Relaxed structures: Pnma BaCeO3(101) on Fd-3m Si(100)

1 cell of BaCeO3(101) on 5 of Si(100), with [10-1] along [01-3]; the film is strained by −2.0% and −2.4% in the plane and +2.1% along its normal. The learned potential PET-MAD placed the film on the substrate, for up to three pairs of terminations. DFT then relaxed up to 6 Å on each side of the interface, with the rest of the substrate held and the rest of the film rigid, and the same atoms of each slab alone.

The interface (20 Ba, 20 Ce, 10 H, 60 O and 85 Si atoms), relaxed in r2SCAN+rVV10:
195
Lattice="3.8403 7.6806 0 -7.6806 3.8403 0 0 0 60.48" pbc="T T F"
H -1.918 1.659 7.407
H -5.758 5.5 7.407
H -1.918 5.5 7.407
H 1.923 5.5 7.407
H -1.918 9.34 7.407
H -5.766 3.691 8.556
H -1.926 3.691 8.556
H -5.766 7.531 8.556
H -1.926 7.531 8.556
H 1.915 7.531 8.556
Si -1.921 2.223 8.78
Si -5.761 6.063 8.78
Si -1.92 6.063 8.78
Si 1.92 6.063 8.78
Si -1.921 9.904 8.78
Si -0.001 1.895 10.072
Si -3.842 5.736 10.072
Si -0.001 5.736 10.072
Si -3.842 9.576 10.072
Si -0.001 9.576 10.072
Si -3.84 3.818 11.428
Si 0 3.818 11.428
Si -3.84 7.658 11.428
Si 0 7.658 11.428
Si -3.84 11.498 11.428
Si -5.761 3.842 12.784
Si -1.921 3.842 12.784
Si 1.92 3.842 12.784
Si -1.921 7.683 12.784
Si 1.92 7.683 12.784
Si -1.92 1.92 14.139
Si -5.76 5.76 14.139
Si -1.92 5.76 14.139
Si 1.92 5.76 14.139
Si -1.92 9.601 14.139
Si -3.84 1.92 15.496
Si 0 1.92 15.496
Si -3.84 5.76 15.496
Si 0 5.76 15.496
Si -3.84 9.601 15.496
Si 0 0 16.854
Si -3.84 3.84 16.854
Si 0 3.84 16.854
Si -3.84 7.681 16.854
Si 0 7.681 16.854
Si -5.76 3.84 18.212
Si -1.92 3.84 18.212
Si 1.92 3.84 18.212
Si -1.92 7.681 18.212
Si 1.92 7.681 18.212
Si -1.92 1.92 19.57
Si -5.76 5.76 19.57
Si -1.92 5.76 19.57
Si 1.92 5.76 19.57
Si -1.92 9.601 19.57
Si -3.84 1.92 20.927
Si 0 1.92 20.927
Si -3.84 5.76 20.927
Si 0 5.76 20.927
Si -3.84 9.601 20.927
Si 0 0 22.285
Si -3.84 3.84 22.285
Si 0 3.84 22.285
Si -3.84 7.681 22.285
Si 0 7.681 22.285
Si -5.76 3.84 23.643
Si -1.92 3.84 23.643
Si 1.92 3.84 23.643
Si -1.92 7.681 23.643
Si 1.92 7.681 23.643
Si -1.92 1.92 25.001
Si -5.76 5.76 25.001
Si -1.92 5.76 25.001
Si 1.92 5.76 25.001
Si -1.92 9.601 25.001
Si -3.841 9.54 26.322
Si -3.831 1.915 26.391
Si 0.003 1.939 26.358
Si -3.839 5.705 26.358
Si -0.015 5.827 26.369
Si -3.831 11.468 27.629
Si -0.006 3.899 27.723
Si -3.812 7.622 27.68
Si -3.844 3.819 27.791
Si 0.017 7.716 27.813
Si -5.731 7.731 29.024
Si -5.832 3.909 29.087
Si -1.949 7.686 29.123
Si 2.004 7.669 29.134
Si -1.961 4.067 29.196
Si -0.886 2.072 29.679
Si -6.3 5.87 30.343
Si -2.58 9.638 30.326
Si 2.676 5.707 30.357
Si -1.942 5.887 30.608
O 2.348 5.402 31.954
O -2.277 9.626 31.968
Ce -1.608 2.141 32.816
Ce -5.462 4.127 32.832
Ce 0.202 6.021 32.875
Ce -3.521 7.744 32.857
O -3.507 3.233 32.989
O 1.113 7.974 33.058
O 0.231 1.012 33.329
O -0.516 4 33.256
O -4.603 6.032 33.485
O -1.681 6.942 33.608
O -3.814 8.417 34.865
O -5.506 3.614 35.023
Ba -2.606 4.871 35.02
O 0.701 5.878 35.049
Ba -0.611 8.894 35.002
O -1.875 2.132 35.085
Ba 1.215 3.148 35.138
Ba 3.14 7.086 35.179
O 0.429 1.488 37.014
O -4.17 5.793 37.02
O -1.468 7.367 37.056
O -1.108 4.256 37.169
Ce -1.667 2.125 37.306
Ce -5.508 4.044 37.306
Ce 0.253 5.966 37.306
Ce -3.587 7.885 37.306
O 1.963 4.585 37.578
O 1.594 7.694 37.559
O -3.006 9.997 37.573
O -3.729 2.801 37.729
Ba -2.668 4.928 39.411
O -0.154 5.911 39.547
O -3.408 7.508 39.546
Ba -0.767 8.723 39.492
O -1.267 2.164 39.554
O -5.699 4.406 39.555
Ba 3.183 7.034 39.611
Ba 1.246 3.148 39.69
O 2.309 5.277 41.376
O -3.382 3.494 41.524
O 0.825 8.062 41.544
O -2.257 9.597 41.531
Ce -1.675 2.111 41.796
Ce -5.515 4.03 41.796
Ce 0.246 5.951 41.796
Ce -3.595 7.87 41.796
O -0.334 3.84 42.049
O 0.035 0.73 42.068
O -4.933 6.142 42.063
O -1.816 6.627 42.219
Ba -0.755 8.754 43.901
O -2.082 2.057 44.037
O -5.335 3.653 44.036
Ba -2.695 4.868 43.982
O 0.646 5.99 44.044
O -3.786 8.231 44.046
Ba 1.256 3.179 44.102
Ba 3.159 6.973 44.18
O 0.381 1.422 45.866
O -1.103 4.207 46.034
O -4.184 5.742 46.021
O -1.47 7.32 46.014
Ce -1.681 2.096 46.286
Ce -5.522 4.016 46.286
Ce 0.238 5.937 46.286
Ce -3.602 7.856 46.286
O 1.579 7.666 46.539
O 1.948 4.556 46.558
O -3.02 9.968 46.553
O -3.743 2.772 46.709
Ba -2.682 4.898 48.368
O -1.282 2.151 48.537
O -5.717 4.37 48.538
O -0.185 5.899 48.542
O -3.382 7.489 48.541
Ba -0.787 8.693 48.454
Ba 3.166 6.999 48.568
Ba 1.239 3.141 48.678
O 2.331 5.326 50.394
O -3.319 3.629 50.591
O 0.684 8.108 50.616
O -2.135 9.516 50.613
Ce -1.666 2.084 50.795
Ce -5.544 4.023 50.794
Ce 0.204 5.938 50.813
Ce -3.582 7.831 50.814
O -0.052 0.559 51.024
O -0.22 3.763 51.052
O -5.067 6.188 51.052
O -1.871 6.519 51.39
Ba -0.731 8.803 52.842
O -2.104 2.136 52.945
O -5.24 3.702 52.947
Ba 1.346 3.351 53.047
Ba -2.804 4.653 52.952
O 0.73 5.897 52.966
Ba 3.093 6.845 53.042
O -3.928 8.229 52.965

The strained slab of Pnma BaCeO3(101) alone (20 Ba, 20 Ce and 60 O atoms), relaxed in r2SCAN+rVV10:
100
Lattice="3.8403 7.6806 0 -7.6806 3.8403 0 0 0 33.6" pbc="T T F"
O -3.466 3.355 6.592
O 2.254 5.194 6.563
Ce -1.684 2.147 6.747
Ce -5.501 4.055 6.748
Ce 0.27 5.979 6.739
Ce -3.606 7.918 6.74
O -2.441 9.73 6.746
O 1.023 7.999 6.755
O 0.192 1.068 7.126
O -0.562 3.992 7.059
O -4.695 6.059 7.066
O -1.735 6.814 7.096
Ba -2.663 4.959 8.839
Ba -0.735 8.816 8.805
O -2.028 2.111 8.907
Ba 1.236 3.157 8.926
O -5.328 3.751 8.907
O 0.579 5.999 8.912
O -3.774 8.186 8.912
Ba 3.147 6.983 8.956
O 0.383 1.452 10.762
O -1.467 7.358 10.921
O -1.127 4.238 10.967
O -4.167 5.756 10.952
Ce -1.685 2.117 11.178
Ce -5.526 4.036 11.178
Ce 0.234 5.958 11.178
Ce -3.606 7.876 11.178
O 1.575 7.686 11.431
O -3.024 9.989 11.445
O 1.944 4.576 11.45
O -3.747 2.792 11.601
Ba -2.687 4.92 13.283
O -1.285 2.155 13.426
O -5.717 4.397 13.427
O -0.173 5.903 13.419
O -3.426 7.5 13.418
Ba -0.786 8.715 13.364
Ba 3.165 7.025 13.483
Ba 1.228 3.139 13.562
O 2.29 5.269 15.248
O -3.401 3.486 15.396
O 0.806 8.053 15.416
O -2.275 9.589 15.403
Ce -1.693 2.103 15.668
Ce -5.533 4.022 15.668
Ce 0.227 5.943 15.668
Ce -3.613 7.862 15.668
O 0.017 0.721 15.94
O -0.352 3.831 15.921
O -4.952 6.134 15.935
O -1.834 6.618 16.091
Ba -0.774 8.745 17.773
O -2.1 2.048 17.909
O -5.354 3.645 17.908
Ba -2.713 4.86 17.854
O 0.628 5.981 17.916
O -3.804 8.223 17.918
Ba 1.237 3.17 17.974
Ba 3.141 6.965 18.052
O 0.363 1.414 19.738
O -1.121 4.199 19.906
O -4.203 5.734 19.893
O -1.488 7.312 19.886
Ce -1.7 2.088 20.159
Ce -5.541 4.007 20.158
Ce 0.22 5.929 20.158
Ce -3.62 7.848 20.158
O 1.93 4.547 20.43
O 1.561 7.657 20.411
O -3.039 9.96 20.425
O -3.761 2.764 20.581
Ba -2.7 4.889 22.24
Ba -0.806 8.684 22.326
O -1.3 2.142 22.409
O -5.735 4.362 22.41
O -0.203 5.89 22.414
Ba 3.147 6.991 22.441
O -3.401 7.481 22.413
Ba 1.22 3.133 22.55
O 2.313 5.318 24.266
O -3.337 3.62 24.463
O 0.666 8.1 24.488
O -2.154 9.508 24.485
Ce -1.685 2.075 24.667
Ce -5.563 4.014 24.666
Ce 0.186 5.929 24.685
Ce -3.601 7.823 24.686
O -0.07 0.55 24.896
O -0.238 3.754 24.924
O -5.085 6.179 24.924
O -1.89 6.511 25.262
Ba -0.749 8.794 26.714
O -2.123 2.128 26.817
O -5.258 3.694 26.819
Ba -2.822 4.645 26.824
O 0.712 5.888 26.838
O -3.946 8.22 26.837
Ba 1.327 3.343 26.92
Ba 3.075 6.837 26.914

The interface (20 Ba, 20 Ce, 10 H, 60 O and 85 Si atoms), relaxed in r2SCAN+rVV10:
195
Lattice="3.8403 7.6806 0 -7.6806 3.8403 0 0 0 60.48" pbc="T T F"
H -1.918 1.659 7.241
H -5.758 5.5 7.241
H -1.918 5.5 7.241
H 1.923 5.5 7.241
H -1.918 9.34 7.241
H -5.766 3.691 8.39
H -1.926 3.691 8.39
H -5.766 7.531 8.39
H -1.926 7.531 8.39
H 1.915 7.531 8.39
Si -1.921 2.223 8.614
Si -5.761 6.063 8.614
Si -1.92 6.063 8.614
Si 1.92 6.063 8.614
Si -1.921 9.904 8.614
Si -0.001 1.895 9.905
Si -3.842 5.736 9.905
Si -0.001 5.736 9.905
Si -3.842 9.576 9.905
Si -0.001 9.576 9.905
Si -3.84 3.818 11.262
Si 0 3.818 11.262
Si -3.84 7.658 11.262
Si 0 7.658 11.262
Si -3.84 11.498 11.262
Si -5.761 3.842 12.618
Si -1.921 3.842 12.618
Si 1.92 3.842 12.618
Si -1.921 7.683 12.618
Si 1.92 7.683 12.618
Si -1.92 1.92 13.973
Si -5.76 5.76 13.973
Si -1.92 5.76 13.973
Si 1.92 5.76 13.973
Si -1.92 9.601 13.973
Si -3.84 1.92 15.33
Si 0 1.92 15.33
Si -3.84 5.76 15.33
Si 0 5.76 15.33
Si -3.84 9.601 15.33
Si 0 0 16.688
Si -3.84 3.84 16.688
Si 0 3.84 16.688
Si -3.84 7.681 16.688
Si 0 7.681 16.688
Si -5.76 3.84 18.046
Si -1.92 3.84 18.046
Si 1.92 3.84 18.046
Si -1.92 7.681 18.046
Si 1.92 7.681 18.046
Si -1.92 1.92 19.404
Si -5.76 5.76 19.404
Si -1.92 5.76 19.404
Si 1.92 5.76 19.404
Si -1.92 9.601 19.404
Si -3.84 1.92 20.761
Si 0 1.92 20.761
Si -3.84 5.76 20.761
Si 0 5.76 20.761
Si -3.84 9.601 20.761
Si 0 0 22.119
Si -3.84 3.84 22.119
Si 0 3.84 22.119
Si -3.84 7.681 22.119
Si 0 7.681 22.119
Si -5.76 3.84 23.477
Si -1.92 3.84 23.477
Si 1.92 3.84 23.477
Si -1.92 7.681 23.477
Si 1.92 7.681 23.477
Si -1.92 1.92 24.835
Si -5.76 5.76 24.835
Si -1.92 5.76 24.835
Si 1.92 5.76 24.835
Si -1.92 9.601 24.835
Si 0.016 5.702 26.201
Si -3.845 5.835 26.18
Si -0.011 9.511 26.159
Si -3.854 9.667 26.179
Si -0.01 1.898 26.265
Si -3.882 3.823 27.376
Si -0.004 3.82 27.644
Si -0.003 7.598 27.589
Si -3.87 7.791 27.551
Si 3.789 7.654 27.676
Si -5.708 3.66 28.881
Si -2.042 3.861 28.85
Si -1.951 7.679 28.891
Si 1.921 3.963 29.031
Si 1.892 7.418 29.131
Si -4.887 5.715 29.532
Si -2.876 1.799 29.564
Si -2.674 5.776 30.073
Si -1.302 9.501 30.224
Si 2.288 5.619 30.79
O 1.329 5.496 32.114
Ba -1.16 4.297 32.723
Ba 0.577 8.133 32.854
Ba -2.825 10.655 33.016
O 0.399 1.778 33.078
O -4.041 3.9 33.12
Ba -4.731 6.45 33.103
O -1.613 6.808 33.188
O -3.81 8.671 34.51
O 2.395 7.545 34.697
O -0.606 9.066 34.939
O -1.714 3.135 34.981
Ce -0.074 1.657 35.162
Ce -3.903 3.548 35.219
Ce 1.905 5.487 35.235
Ce -2.003 7.367 35.203
O 1.352 3.406 35.407
O -6.096 4.028 35.458
O -3.433 5.718 35.507
O -0.117 6.159 35.703
Ba 0.842 8.271 37.313
O -0.461 1.55 37.436
Ba -1.087 4.395 37.391
O 2.319 5.538 37.422
O -3.737 3.164 37.473
Ba -4.834 6.538 37.542
O -2.199 7.751 37.465
Ba -2.876 10.365 37.628
O -5.69 4.782 39.285
O -2.575 5.262 39.44
O 0.139 6.84 39.433
O 0.506 3.727 39.453
Ce -0.073 1.616 39.705
Ce -3.913 3.535 39.705
Ce 1.847 5.457 39.705
Ce -1.993 7.376 39.705
O 3.188 7.185 39.958
O -4.123 7.916 39.977
O -1.411 9.488 39.972
O -2.134 2.292 40.128
Ba -1.074 4.419 41.81
O 1.44 5.402 41.946
O -1.813 6.999 41.945
Ba 0.827 8.214 41.891
O 0.328 1.655 41.953
O -4.104 3.896 41.954
Ba -2.903 10.365 42.01
Ba -4.84 6.479 42.089
O -3.777 8.608 43.775
O -1.788 2.985 43.923
O 2.419 7.553 43.943
O -0.662 9.088 43.93
Ce -0.08 1.602 44.195
Ce -3.92 3.521 44.195
Ce 1.84 5.442 44.195
Ce -2 7.361 44.195
O 1.261 3.331 44.448
O -6.051 4.061 44.467
O -3.339 5.633 44.462
O -0.221 6.117 44.618
Ba 0.839 8.245 46.3
O -0.487 1.547 46.436
O -3.741 3.144 46.435
Ba -1.1 4.359 46.381
O 2.241 5.481 46.443
O -2.191 7.722 46.445
Ba -4.83 6.51 46.501
Ba -2.927 10.305 46.579
O -5.705 4.753 48.265
O 0.492 3.698 48.433
O -2.59 5.233 48.42
O 0.125 6.811 48.413
Ce -0.087 1.587 48.686
Ce -3.928 3.506 48.685
Ce 1.833 5.428 48.685
Ce -2.007 7.347 48.685
O 3.215 7.132 48.856
O -4.157 7.846 48.896
O -1.47 9.475 48.867
O -2.171 2.222 49.054
O 0.234 1.593 50.922
O -4.11 3.771 50.924
O 1.535 5.394 50.921
O -1.857 7.081 50.92
Ba -1.066 4.429 50.951
Ba 0.839 8.243 50.964
Ba -2.952 10.266 51.024
Ba -4.879 6.406 51.055
O -1.96 2.642 52.73
O 2.633 7.398 52.801
O -3.874 8.415 52.765
O -0.91 9.17 52.798
O 1.043 3.394 53.042
Ce -0.084 1.567 53.129
Ce -3.945 3.497 53.127
Ce 1.81 5.413 53.135
O -3.162 5.495 53.052
Ce -2.005 7.32 53.136
O -5.982 4.202 53.177
O -0.192 6.18 53.153

The strained slab of Pnma BaCeO3(101) alone (20 Ba, 20 Ce and 60 O atoms), relaxed in r2SCAN+rVV10:
100
Lattice="3.8403 7.6806 0 -7.6806 3.8403 0 0 0 33.6" pbc="T T F"
O 1.252 5.448 6.75
Ba 0.597 8.05 6.727
O 0.137 1.505 6.782
O -4.361 3.756 6.783
Ba -1.167 4.525 6.783
O -1.878 7.013 6.75
Ba -2.991 10.471 6.806
Ba -5.032 6.39 6.909
O -3.889 8.678 8.435
O -1.899 3.057 8.735
O 2.116 7.569 8.723
O -0.699 8.976 8.721
Ce -0.257 1.559 8.926
Ce -4.083 3.472 8.927
Ce 1.695 5.399 8.909
Ce -2.183 7.338 8.91
O 1.218 3.226 9.081
O -6.291 3.874 9.141
O -3.633 5.652 9.084
O -0.461 5.935 9.22
Ba -1.26 4.333 11.139
Ba 0.675 8.204 11.053
O -0.624 1.496 11.183
O -3.918 3.135 11.183
O 2.042 5.426 11.183
O -2.368 7.637 11.185
Ba -5.001 6.456 11.257
Ba -3.102 10.254 11.332
O -5.877 4.705 13.017
O 0.319 3.649 13.185
O -2.762 5.185 13.172
O -0.047 6.763 13.165
Ce -0.259 1.539 13.437
Ce -4.1 3.458 13.437
Ce 1.661 5.38 13.437
Ce -2.18 7.298 13.436
O 3.001 7.108 13.689
O -4.31 7.838 13.709
O -1.598 9.411 13.704
O -2.321 2.214 13.86
Ba -1.26 4.341 15.542
Ba 0.641 8.137 15.623
O 0.141 1.577 15.685
O -4.291 3.819 15.686
O 1.253 5.325 15.678
O -2 6.922 15.677
Ba -3.09 10.287 15.742
Ba -5.027 6.401 15.821
O -3.964 8.531 17.507
O -1.975 2.908 17.655
O 2.232 7.475 17.675
O -0.849 9.011 17.662
Ce -0.267 1.525 17.927
Ce -4.107 3.444 17.927
Ce 1.654 5.365 17.927
Ce -2.187 7.284 17.927
O 1.074 3.253 18.18
O -6.237 3.984 18.199
O -3.526 5.556 18.194
O -0.408 6.04 18.35
Ba 0.653 8.167 20.032
Ba -1.287 4.282 20.113
O -0.674 1.47 20.168
O -3.928 3.067 20.166
O 2.054 5.403 20.175
Ba -5.017 6.433 20.232
O -2.378 7.645 20.176
Ba -3.114 10.227 20.311
O -5.891 4.676 21.997
O -0.062 6.734 22.145
O 0.305 3.621 22.165
O -2.777 5.156 22.152
Ce -0.274 1.51 22.417
Ce -4.115 3.429 22.417
Ce 1.646 5.351 22.417
Ce -2.194 7.269 22.417
O 3.029 7.055 22.588
O -4.344 7.768 22.628
O -1.657 9.397 22.599
O -2.357 2.144 22.786
O 0.047 1.516 24.654
O -4.297 3.694 24.656
Ba -1.253 4.352 24.683
O 1.349 5.317 24.652
O -2.044 7.003 24.651
Ba 0.652 8.166 24.696
Ba -5.066 6.329 24.786
Ba -3.139 10.189 24.755
O -2.146 2.564 26.462
O 2.447 7.321 26.532
O -4.061 8.338 26.497
O -1.097 9.092 26.53
O 0.857 3.316 26.773
O -3.349 5.418 26.784
Ce -0.27 1.49 26.86
Ce -4.132 3.42 26.858
O -6.169 4.125 26.909
Ce 1.623 5.336 26.867
O -0.379 6.103 26.885
Ce -2.191 7.243 26.867
